Relaxed surfaces of Cu9SbAs2S12 (I-42m)

Miller indices refer to the conventional cell with roughly a = 5.3 Å, c = 32.0 Å. A slab's termination, or an adsorbate's site, needn't be the most stable one. Unless it was free, the lattice is the bulk crystal's, which may come from another functional.

A (106) slab (12 As, 54 Cu, 72 S and 6 Sb atoms), relaxed in r2SCAN:
144
Lattice="5.295 0 0 0 44.9008 0 0 0 23.8711" pbc="T T F"
Sb 0.266 3.759 6.925
S 3.966 1.925 7.12
S 3.953 5.581 7.149
As 0.198 18.61 7.148
S 4.092 28.145 7.143
S 4.187 42.996 7.122
S 4.106 13.125 7.181
S 4.042 20.341 7.213
S 4.045 24.22 7.17
As 0.203 33.653 7.16
S 3.992 16.941 7.276
S 4.001 31.978 7.262
S 4.051 35.379 7.264
S 3.849 9.317 7.38
S 3.89 39.153 7.394
Cu 4.998 0.039 7.598
Cu 4.947 15.025 7.744
Cu 4.96 22.258 7.736
Cu 4.904 26.226 7.678
Cu 4.939 30.04 7.697
Cu 4.932 7.411 7.849
Cu 4.907 11.237 7.836
Cu 4.93 41.096 7.788
Cu 4.971 37.259 7.884
Cu 2.797 28.162 8.948
Cu 2.839 42.961 8.883
S 1.505 44.858 8.915
Cu 2.706 1.947 9.009
Cu 2.737 5.541 9.047
Cu 2.811 13.113 8.981
Cu 2.725 20.373 9.034
S 1.379 14.913 9.143
Cu 2.687 16.829 9.141
S 1.362 22.212 9.141
Sb 2.648 24.288 9.105
S 1.319 26.37 9.079
S 1.38 29.967 9.097
Cu 2.691 31.877 9.118
Cu 2.739 35.409 9.089
S 1.399 41.162 9.107
S 1.343 3.755 9.17
S 1.38 7.405 9.166
As 2.61 9.336 9.189
S 1.376 11.289 9.152
S 1.307 18.627 9.2
S 1.305 33.669 9.208
S 1.419 37.278 9.204
As 2.649 39.206 9.206
S 4.048 20.502 10.925
S 3.963 28.083 10.949
S 3.919 42.896 10.95
Sb 0.06 44.867 10.922
S 3.934 1.95 10.962
Cu 5.281 3.781 10.974
S 3.968 5.621 10.981
Cu 0.005 7.496 10.987
S 3.974 9.37 11.039
Cu 0.018 11.221 10.985
S 3.961 13.071 10.996
As 0.025 14.899 11.027
S 3.981 16.752 11.046
Cu 5.284 18.599 11.022
Cu 0.037 22.417 11.002
Cu 0.052 26.257 10.985
As 0.036 29.918 10.98
S 4.008 31.772 11.012
Cu 5.285 33.638 11.032
S 3.977 35.482 11.03
Cu 0.033 37.352 11.024
Cu 0.062 41.096 10.956
S 4.082 24.34 11.093
S 4.027 39.236 11.058
Cu 2.637 1.921 12.849
S 1.334 3.768 12.826
As 2.673 5.621 12.844
S 1.327 11.15 12.832
S 1.379 26.185 12.813
Cu 2.681 28.069 12.848
S 1.329 29.939 12.841
Cu 2.638 31.783 12.839
S 1.434 41.081 12.778
S 1.401 0.018 12.946
S 1.314 7.449 12.875
Cu 2.666 9.299 12.886
Cu 2.652 13.024 12.884
S 1.321 14.899 12.89
Cu 2.634 16.739 12.897
S 1.287 18.57 12.909
Sb 2.708 20.554 12.949
S 1.272 22.524 12.921
Cu 2.71 24.325 12.915
S 1.361 33.649 12.859
As 2.683 35.502 12.891
S 1.316 37.338 12.923
Cu 2.7 39.164 12.886
Cu 2.685 43.004 12.869
S 3.955 1.893 14.671
Cu 0.039 3.691 14.73
S 4.027 5.607 14.728
S 4.024 9.231 14.719
As 5.257 11.185 14.682
S 4.028 13.115 14.706
S 3.991 16.765 14.701
As 0.001 26.215 14.665
S 4.067 28.143 14.667
S 3.952 31.752 14.663
S 4.009 43.209 14.73
Cu 0.078 0.147 14.837
Cu 0.09 14.979 14.824
S 4.046 24.259 14.764
Cu 0.091 30.012 14.782
Cu 0.044 33.543 14.753
S 4.027 35.454 14.774
S 3.967 39.051 14.792
Sb 0 41.133 14.766
Cu 0.164 7.407 14.89
Cu 0.059 18.573 14.862
Cu 0.149 37.259 14.924
S 4.153 20.562 14.956
Cu 0.192 22.46 14.989
Cu 2.259 9.284 16.035
Cu 2.285 13.109 16.022
Cu 2.324 28.162 15.987
Cu 2.3 5.495 16.127
Cu 2.283 24.324 16.083
Cu 2.312 43.163 16.136
Cu 2.291 35.38 16.175
Cu 2.257 39.195 16.193
Cu 2.35 20.482 16.274
S 1.201 11.203 16.492
S 1.243 26.268 16.477
S 1.345 3.579 16.595
S 1.403 30.042 16.607
S 1.354 33.443 16.609
S 1.394 0.179 16.658
As 2.845 1.91 16.723
S 1.459 7.395 16.691
S 1.305 14.939 16.723
S 1.54 22.425 16.749
As 2.85 31.768 16.711
S 1.445 37.276 16.728
S 1.398 41.201 16.701
S 1.319 18.596 16.751
Sb 2.913 16.761 16.946

A (110) slab (6 As, 27 Cu, 36 S and 3 Sb atoms), relaxed in r2SCAN with the first 24 atoms held:
72
Lattice="7.4882 0 0 -3.7441 15.8647 0 0 0 23.7195" pbc="T T F"
Cu 0 0 10.884
Sb 3.744 0 10.884
S 1.862 4.024 10.884
S 5.626 4.024 10.884
As 0 5.326 10.884
Cu 3.744 5.343 10.884
S -1.901 9.22 10.884
S 1.901 9.22 10.884
Cu 0 10.522 10.884
As 3.744 10.539 10.884
S -1.951 14.431 10.884
S 1.951 14.431 10.884
S 0 1.433 12.677
S 0 6.644 12.728
S 3.744 11.841 12.746
S 3.744 1.433 12.835
Cu 1.872 2.74 12.756
Cu 5.616 2.74 12.756
S 3.744 6.644 12.785
Cu -1.872 7.932 12.756
Cu 1.872 7.932 12.756
S 0 11.841 12.766
Cu -1.872 13.124 12.756
Cu 1.872 13.124 12.756
Sb 0 0.172 6.886
As 3.744 5.474 7.004
As 0 10.69 7.023
S 1.971 4.043 7.087
S 5.517 4.043 7.087
S -1.758 9.246 7.103
S 1.758 9.246 7.103
S -1.885 14.464 7.101
S 1.885 14.464 7.101
Cu 0 4.956 7.604
Cu 3.744 10.141 7.593
Cu 0 15.527 7.621
S 3.744 1.499 8.921
Cu 1.829 2.757 8.933
Cu 5.659 2.757 8.933
Cu 1.896 7.954 8.943
Cu 5.592 7.954 8.943
Cu -1.867 13.153 8.938
Cu 1.867 13.153 8.938
S 3.744 6.609 9.019
S 0 11.826 9.045
S 3.744 11.891 9.026
S 0 1.376 9.078
S 0 6.698 9.051
S 1.834 4.059 14.611
S 5.654 4.059 14.611
As 3.744 5.331 14.637
S -1.909 9.278 14.599
S 1.909 9.278 14.599
As 0 10.539 14.631
S -1.741 14.516 14.591
S 1.741 14.516 14.591
Sb 0 0.054 14.694
Cu 3.744 0.147 14.815
Cu 0 5.489 14.775
Cu 3.744 10.698 14.789
Cu 1.951 2.391 16.041
Cu 5.538 2.391 16.041
Cu -1.784 7.567 15.969
Cu 1.784 7.567 15.969
Cu -1.917 12.806 15.962
Cu 1.917 12.806 15.962
S 3.744 6.618 16.424
S 0 11.794 16.44
S 0 1.495 16.612
S 3.744 1.361 16.666
S 0 6.602 16.699
S 3.744 11.898 16.654

A (116) slab (8 As, 36 Cu, 48 S and 4 Sb atoms), relaxed in r2SCAN with the first 48 atoms held:
96
Lattice="7.4882 0 0 0 19.4385 0 0 0 24.3312" pbc="T T F"
S 0 2.097 10.218
S 3.744 2.086 10.235
S 1.793 5.288 10.196
S 5.695 5.288 10.196
S 1.901 18.31 10.24
S 5.588 18.31 10.24
S 3.744 8.755 10.26
S 1.882 11.905 10.294
S 5.606 11.905 10.294
S 0 15.142 10.257
S 3.744 15.109 10.303
S 0 8.663 10.389
Cu 1.872 3.139 10.968
Cu 5.616 3.139 10.968
Cu 0 6.458 11.024
Sb 3.744 6.458 11.024
As 3.744 12.968 11.046
Cu 1.872 16.177 11.024
Cu 5.616 16.177 11.024
Cu 0 19.372 10.992
As 3.744 19.386 11.002
Cu 1.872 9.776 11.08
Cu 5.616 9.776 11.08
Cu 0 12.982 11.056
S 1.951 3.124 13.252
S 5.537 3.124 13.252
S 0 6.591 13.316
S 1.862 9.742 13.349
S 5.626 9.742 13.349
S 3.744 12.979 13.312
S 1.844 16.146 13.296
S 5.645 16.146 13.296
S 0 19.361 13.291
S 3.744 19.372 13.274
S 3.744 6.5 13.445
S 0 12.946 13.359
Cu 1.872 0.976 14.024
Cu 5.616 0.976 14.024
Cu 3.744 17.208 14.048
Sb 0 4.294 14.08
Cu 3.744 4.294 14.08
Cu 1.872 7.612 14.135
Cu 5.616 7.612 14.135
As 0 10.804 14.102
Cu 3.744 10.818 14.112
Cu 1.872 14.013 14.08
Cu 5.616 14.013 14.08
As 0 17.222 14.058
S 1.821 1.046 7.194
S 5.667 1.046 7.194
S 0 4.189 7.195
S 3.744 4.255 7.238
S 1.944 7.468 7.177
S 5.544 7.468 7.177
S 0 10.922 7.247
S 1.829 14.096 7.244
S 5.66 14.096 7.244
S 3.744 17.297 7.248
S 3.744 10.843 7.309
S 0 17.226 7.265
As 0 2.082 7.933
Cu 3.744 2.161 7.891
Cu 1.889 5.268 7.851
Cu 5.599 5.268 7.851
Sb 0 8.625 7.935
Cu 3.744 8.722 7.886
Cu 3.744 15.216 7.944
Cu 1.9 18.305 7.906
Cu 5.588 18.305 7.906
Cu 1.932 11.916 7.959
Cu 5.556 11.916 7.959
As 0 15.118 7.98
S 1.878 1.028 16.352
S 5.61 1.028 16.352
S 3.744 4.255 16.393
S 1.933 7.6 16.448
S 5.556 7.6 16.448
S 3.744 10.662 16.432
S 0 10.862 16.424
S 1.954 14.037 16.398
S 5.534 14.037 16.398
S 3.744 17.117 16.37
S 0 17.256 16.372
Cu 1.925 18.298 16.548
Cu 5.563 18.298 16.548
Cu 0 2.156 16.622
S 0 4.36 16.627
Cu 0 8.661 16.622
Cu 1.944 11.872 16.602
Cu 5.544 11.872 16.602
Cu 0 15.055 16.57
Cu 1.921 5.43 16.67
Cu 5.567 5.43 16.67
As 3.744 8.624 17.448
As 3.744 15.082 17.404
Sb 3.744 2.093 17.551

A (112) slab (6 As, 27 Cu, 36 S and 3 Sb atoms), relaxed in r2SCAN with the first 24 atoms held:
72
Lattice="7.4882 0 0 0 16.3006 0 0 0 24.3651" pbc="T T F"
S 3.744 1.843 10.784
S 1.844 9.834 10.828
S 5.645 9.834 10.828
S 0 1.807 10.938
As 0 11.117 11.13
Cu 3.744 11.1 11.127
Cu 1.872 3.097 11.161
Cu 5.616 3.097 11.161
S 3.744 6.903 12.03
S 1.793 14.905 12.025
S 5.695 14.905 12.025
S 0 6.89 12.086
Cu 0 0 12.354
Sb 3.744 0 12.354
Cu 1.872 8.15 12.354
Cu 5.616 8.15 12.354
S 0 11.956 13.242
S 1.862 3.917 13.278
S 5.626 3.917 13.278
S 3.744 11.952 13.261
Cu 1.872 13.203 13.546
Cu 5.616 13.203 13.546
As 0 5.184 13.577
Cu 3.744 5.2 13.581
S 3.744 2.638 7.161
S 0 2.661 7.182
S 1.992 10.69 7.169
S 5.497 10.69 7.169
As 3.744 12.103 7.405
Cu 0 11.437 7.84
Cu 1.917 3.487 7.93
Cu 5.571 3.487 7.93
S 0 7.773 8.373
S 1.962 15.782 8.364
S 5.526 15.782 8.364
S 3.744 7.79 8.459
Cu 3.744 0.934 8.569
Sb 0 0.789 8.695
Cu 1.818 8.995 8.669
Cu 5.67 8.995 8.669
S 0 12.832 9.634
S 3.744 12.782 9.626
S 1.847 4.832 9.66
S 5.641 4.832 9.66
As 3.744 6.133 9.902
Cu 0 6.208 9.895
Cu 1.89 14.075 9.853
Cu 5.598 14.075 9.853
S 0 0.932 14.452
S 1.827 9.021 14.467
S 5.661 9.021 14.467
S 3.744 1.062 14.595
As 3.744 10.26 14.771
Cu 1.829 2.273 14.899
Cu 5.66 2.273 14.899
Cu 0 10.368 14.991
Cu 1.912 7.101 15.485
Cu 5.576 7.101 15.485
Cu 3.744 15.332 15.469
S 0 6.01 15.74
S 1.872 14.176 15.656
S 5.616 14.176 15.656
S 3.744 5.937 15.753
Sb 0 15.671 16.337
Cu 1.797 12.163 16.561
Cu 5.691 12.163 16.561
Cu 0 3.986 16.743
S 3.744 11.118 16.796
S 1.974 2.995 17.036
S 5.514 2.995 17.036
S 0 11.104 17.085
As 3.744 4.348 17.471

A (114) slab (8 As, 36 Cu, 48 S and 4 Sb atoms), relaxed in r2SCAN with the first 36 atoms held:
96
Lattice="7.4882 0 0 3.7441 17.5432 0 0 0 27.7988" pbc="T T F"
S 5.695 11.452 11.582
S 9.281 11.452 11.582
Cu 5.616 16.026 11.671
Cu 9.36 16.026 11.671
S 3.744 8.306 12.178
S 7.488 8.315 12.16
Sb 3.744 12.749 12.194
Cu 7.488 12.749 12.194
S 1.901 5.142 12.744
S 5.588 5.142 12.744
Cu 5.616 9.471 12.717
Cu 9.36 9.471 12.717
S 7.488 2.025 13.311
As 3.744 6.334 13.307
Cu 7.488 6.319 13.299
S 3.744 2.001 13.363
Cu 1.872 3.178 13.887
Cu 5.616 3.178 13.887
S 5.626 16.388 13.912
S 9.35 16.388 13.912
S 7.488 13.28 14.427
As 3.744 0.022 14.468
Cu 7.488 0.037 14.475
S 3.744 13.212 14.571
S 5.537 9.854 14.968
S 9.44 9.854 14.968
Cu 5.616 14.428 15.057
Cu 9.36 14.428 15.057
S 3.744 6.717 15.546
S 7.488 6.708 15.564
Cu 3.744 11.151 15.58
Sb 7.488 11.151 15.58
S 1.844 3.544 16.13
S 5.645 3.544 16.13
Cu 1.872 7.873 16.103
Cu 5.616 7.873 16.103
S 1.978 1.996 7.143
S 5.51 1.996 7.143
As 3.744 3.32 7.645
S 7.488 16.481 7.708
S 3.744 16.366 7.796
Cu 7.488 2.617 7.977
Cu 1.804 0.011 8.246
Cu 5.685 0.011 8.246
S 5.549 13.054 8.213
S 9.428 13.054 8.213
Cu 3.744 14.381 8.729
S 3.744 9.927 8.833
S 7.488 9.865 8.812
Sb 7.488 14.328 8.769
S 1.819 6.787 9.319
S 5.669 6.787 9.319
Cu 5.593 11.022 9.283
Cu 9.383 11.022 9.283
S 3.744 3.598 9.948
As 7.488 7.925 9.904
Cu 3.744 7.98 9.856
S 7.488 3.628 10.012
Cu 1.894 4.826 10.442
Cu 5.594 4.826 10.442
S 1.876 0.44 10.528
S 5.612 0.44 10.528
S 3.744 14.882 11.026
Cu 3.744 1.629 11.087
As 7.488 1.627 11.088
S 7.488 14.799 11.174
As 7.488 4.744 16.65
S 3.744 0.41 16.722
S 7.488 0.438 16.722
Cu 3.744 4.714 16.723
Cu 1.897 1.608 17.315
Cu 5.591 1.608 17.315
S 5.672 14.861 17.29
S 9.305 14.861 17.29
As 3.744 16.003 17.814
S 3.744 11.558 17.856
Cu 5.57 12.786 17.911
Cu 9.407 12.786 17.911
S 7.488 11.679 18.064
Cu 7.488 16.021 18.152
S 1.879 8.341 18.388
S 5.61 8.341 18.388
Cu 7.488 9.505 18.45
S 7.488 5.163 18.925
Cu 1.925 6.23 18.945
Cu 5.563 6.23 18.945
S 3.744 5.031 19.014
Sb 3.744 9.616 19.375
Cu 7.488 3.034 19.534
S 1.945 1.989 19.577
S 5.543 1.989 19.577
S 3.744 16.405 19.969
Cu 5.745 17.363 20.013
Cu 9.232 17.363 20.013
As 3.744 3.185 20.383
S 7.488 16.163 20.376
